Relaxed structures from a DFT study of the reaction O-Zr(C5H5)(NMe2)2* + O3 → O-Zr(C5H5)(NMe2)(NMeCH2-OOOH)* (oxidant's insertion; following O-H* + ZrCp(NMe2)3 → O-Zr(C5H5)(NMe2)2* + HNMe2; the grafted Zr is bonded to one O of the surface) on α-cristobalite SiO2(101) with 4.9 single silanols per nm²

They can include metastable forms and reference structures, such as a clean host or a free molecule. Learned potentials proposed many of the starting structures, and made any amorphous part.

A slab (C9H32N2O67Si32Zr), relaxed in r2SCAN+rVV10 with the first 40 atoms held:
143
Lattice="12.8567 0 0 -2.0524 12.6918 0 0 0 27.5" pbc="T T F"
H 7.08 2.814 6
H 3.353 5.987 6
H -0.375 9.16 6
H 8.755 12.333 6
H 1.73 0.184 6.474
H 10.859 3.357 6.474
H 7.132 6.53 6.474
H 3.405 9.703 6.474
O 5.86 1.102 7.332
O 2.133 4.275 7.332
O 11.262 7.448 7.332
O 7.535 10.621 7.332
Si 6.589 2.542 7.355
Si 2.862 5.715 7.355
Si -0.866 8.888 7.355
Si 8.264 12.061 7.355
Si 2.254 0.295 7.843
O 9.267 0.518 7.773
Si 11.383 3.467 7.843
O 5.539 3.691 7.773
Si 7.656 6.64 7.843
O 1.812 6.864 7.773
Si 3.929 9.813 7.843
O 10.941 10.037 7.773
O 0 2.816 7.898
O 9.129 5.989 7.898
O 5.402 9.162 7.898
O 1.675 12.335 7.898
Si 5.232 0.017 8.345
O 2.383 1.84 8.29
Si 1.505 3.19 8.345
O 11.512 5.013 8.29
Si 10.634 6.363 8.345
O 7.785 8.186 8.29
Si 6.907 9.536 8.345
O 4.058 11.358 8.29
O 7.806 2.577 8.414
O 4.078 5.75 8.414
O 0.351 8.923 8.414
O 9.481 12.096 8.414
Si 9.1 1.72 8.842
O 10.408 2.668 8.868
Si 5.379 4.892 8.857
O 6.681 5.847 8.863
Si 1.649 8.065 8.854
O 2.955 9.017 8.864
Si 10.777 11.238 8.854
O -0.773 12.189 8.865
O 1.539 3.857 9.811
O 10.674 6.99 9.83
O 6.991 10.163 9.821
O 5.223 0.622 9.851
O 8.834 1.138 10.321
O 5.207 4.327 10.364
O 1.45 7.501 10.356
O 10.562 10.681 10.356
O 0.2 2.07 11.128
O 9.283 5.258 11.23
O 5.55 8.432 11.177
Si 6.317 9.858 11.243
Si 4.645 0.342 11.338
Si 0.915 3.523 11.259
Si 10.044 6.688 11.279
O 1.813 11.615 11.321
O 9.008 7.872 11.649
O 5.273 11.044 11.555
O -0.149 4.669 11.668
Si 9.417 1.282 11.818
O 3.64 1.522 11.787
O 10.897 0.645 11.862
Si 5.709 4.499 11.897
Si 1.948 7.657 11.888
Si 11.071 10.837 11.885
O 7.188 3.893 12.113
O 3.442 7.068 12.066
O -0.317 10.204 12.051
Si 12.403 1.087 12.241
O 9.546 2.829 12.265
O 5.816 6.061 12.314
Si 4.982 7.439 12.33
O -1.682 12.388 12.345
O 5.86 0.333 12.412
O 2.097 3.565 12.353
Si 8.743 4.226 12.365
O 11.208 6.697 12.4
O 2.033 9.197 12.361
O 7.455 9.867 12.391
Si 1.21 10.592 12.43
Si 5.126 12.147 12.731
O 8.445 0.458 12.812
Si 3.391 2.728 12.844
Si -0.34 5.825 12.788
O 0.951 6.802 12.832
Si 8.779 9.018 12.769
O 10.04 10.028 12.845
O 4.685 3.706 12.86
O 12.489 1.986 13.574
O 8.972 4.908 13.83
O 5.151 8.203 13.773
O 1.346 11.252 13.886
H 4.94 10.399 14.077
O 4.981 11.363 14.148
H 9.877 4.862 14.171
O -0.696 5.21 14.248
H 6.035 8.156 14.163
O 8.452 8.324 14.208
O 2.996 2.227 14.325
H 8.77 7.423 14.333
H 12.297 1.717 14.483
H -0.153 4.512 14.639
H 1.542 0.37 15.048
H 3.497 1.604 14.96
H 5.903 0.466 15.084
H 3.03 8.913 15.097
H 1.463 2.65 15.228
H 10.72 12.337 15.208
H 5.666 2.113 15.684
C -1.212 12.578 15.751
C 5.546 1.049 15.93
Zr 1.36 11.476 15.863
O 0.901 3.011 15.96
C 2.725 9.379 16.023
N 4.146 0.739 16.213
O -0.103 2.005 16.189
H 10.397 10.402 16.395
H 4.368 10.833 16.415
N -0.641 11.46 16.389
H 0.775 8.399 16.45
C 1.536 9.11 16.738
C 3.438 10.382 16.726
H 6.19 0.832 16.793
O 0.504 0.86 16.798
C -1.617 10.618 17.064
H 3.724 2.569 17.187
H -1.165 9.67 17.345
C 3.699 1.49 17.387
H 2.674 1.231 17.652
C 1.517 9.944 17.884
C 2.693 10.726 17.877
H 10.843 11.094 17.965
H 4.351 1.296 18.249
H 0.739 9.986 18.63
H 2.965 11.474 18.607

A slab (C9H32N2O67Si32Zr), relaxed in r2SCAN+rVV10 with the first 40 atoms held:
143
Lattice="12.8567 0 0 -2.0524 12.6918 0 0 0 27.5" pbc="T T F"
H 7.08 2.814 6
H 3.353 5.987 6
H -0.375 9.16 6
H 8.755 12.333 6
H 1.73 0.184 6.474
H 10.859 3.357 6.474
H 7.132 6.53 6.474
H 3.405 9.703 6.474
O 5.86 1.102 7.332
O 2.133 4.275 7.332
O 11.262 7.448 7.332
O 7.535 10.621 7.332
Si 6.589 2.542 7.355
Si 2.862 5.715 7.355
Si -0.866 8.888 7.355
Si 8.264 12.061 7.355
Si 2.254 0.294 7.843
O 9.266 0.518 7.774
Si 11.383 3.467 7.843
O 5.539 3.691 7.774
Si 7.656 6.64 7.843
O 1.812 6.864 7.774
Si 3.929 9.813 7.843
O 10.942 10.037 7.774
O 0 2.816 7.898
O 9.129 5.989 7.898
O 5.402 9.162 7.898
O 1.675 12.335 7.898
Si 5.232 0.017 8.345
O 2.383 1.84 8.29
Si 1.505 3.19 8.345
O 11.512 5.013 8.29
Si 10.634 6.363 8.345
O 7.785 8.186 8.29
Si 6.907 9.536 8.345
O 4.058 11.358 8.29
O 7.806 2.577 8.414
O 4.078 5.75 8.414
O 0.351 8.923 8.414
O 9.48 12.096 8.414
Si 9.098 1.719 8.843
O 10.408 2.666 8.868
Si 5.38 4.893 8.855
O 6.681 5.849 8.863
Si 1.649 8.065 8.856
O 2.955 9.017 8.864
Si 10.778 11.239 8.854
O -0.773 12.19 8.865
O 1.547 3.842 9.82
O 10.673 6.997 9.827
O 6.995 10.164 9.82
O 5.22 0.619 9.852
O 8.814 1.138 10.318
O 5.213 4.333 10.363
O 1.448 7.509 10.362
O 10.574 10.678 10.357
O 0.17 2.092 11.163
O 9.284 5.272 11.232
O 5.529 8.453 11.177
Si 6.309 9.872 11.238
Si 4.642 0.355 11.339
Si 0.914 3.529 11.27
Si 10.041 6.704 11.277
O 1.799 11.634 11.347
O 5.272 11.067 11.533
O 9.006 7.889 11.643
O -0.138 4.694 11.655
O 10.881 0.638 11.831
Si 9.407 1.286 11.811
O 3.648 1.549 11.777
Si 5.715 4.522 11.894
Si 1.94 7.667 11.897
Si 11.065 10.85 11.89
O 7.19 3.914 12.121
O 3.433 7.076 12.076
O -0.323 10.224 12.093
O 9.544 2.834 12.246
Si 12.37 1.095 12.26
O 5.819 6.086 12.303
Si 4.972 7.455 12.332
O -1.694 12.405 12.337
O 5.857 0.346 12.413
O 2.085 3.559 12.379
Si 8.75 4.234 12.365
O 11.208 6.72 12.395
O 2.028 9.208 12.368
O 7.442 9.876 12.391
Si 1.21 10.605 12.458
Si 5.123 12.156 12.721
O 8.438 0.47 12.816
Si 3.406 2.745 12.845
Si -0.347 5.837 12.783
O 0.94 6.818 12.845
Si 8.769 9.031 12.765
O 10.027 10.046 12.845
O 4.684 3.741 12.855
O 12.385 1.953 13.621
O 8.991 4.904 13.832
O 5.141 8.217 13.776
O 1.367 11.253 13.921
H 4.918 10.389 14.041
O 4.974 11.351 14.126
H 9.902 4.866 14.159
O -0.717 5.189 14.226
H 6.029 8.178 14.158
O 8.439 8.333 14.2
O 3.07 2.228 14.334
H 8.77 7.438 14.332
H 12.376 1.598 14.527
H -0.262 4.395 14.535
H 1.539 0.291 14.788
H 5.954 0.576 14.949
H 10.869 11.985 14.929
H 3.596 1.623 14.999
H 1.76 2.75 15.228
H 2.846 8.832 15.282
C -1.215 12.525 15.501
H 5.785 2.201 15.625
C 5.658 1.13 15.835
O 0.992 3.004 15.811
Zr 1.43 11.568 15.886
O 0.023 0.89 16.078
N 4.269 0.831 16.181
C 2.646 9.403 16.177
H 4.419 10.75 16.312
N -0.559 11.685 16.438
H 6.344 0.864 16.651
O 0.889 1.908 16.69
C 3.483 10.407 16.725
H 10.559 10.518 16.677
H 0.66 8.639 16.831
C 1.495 9.306 16.992
H 3.858 2.646 17.194
C -1.51 10.983 17.285
C 3.895 1.566 17.39
H 2.912 1.26 17.745
H -1.015 10.2 17.853
C 2.856 10.918 17.884
C 1.627 10.246 18.047
H 10.861 11.666 17.988
H 4.628 1.4 18.19
H 3.241 11.703 18.518
H 0.915 10.424 18.838
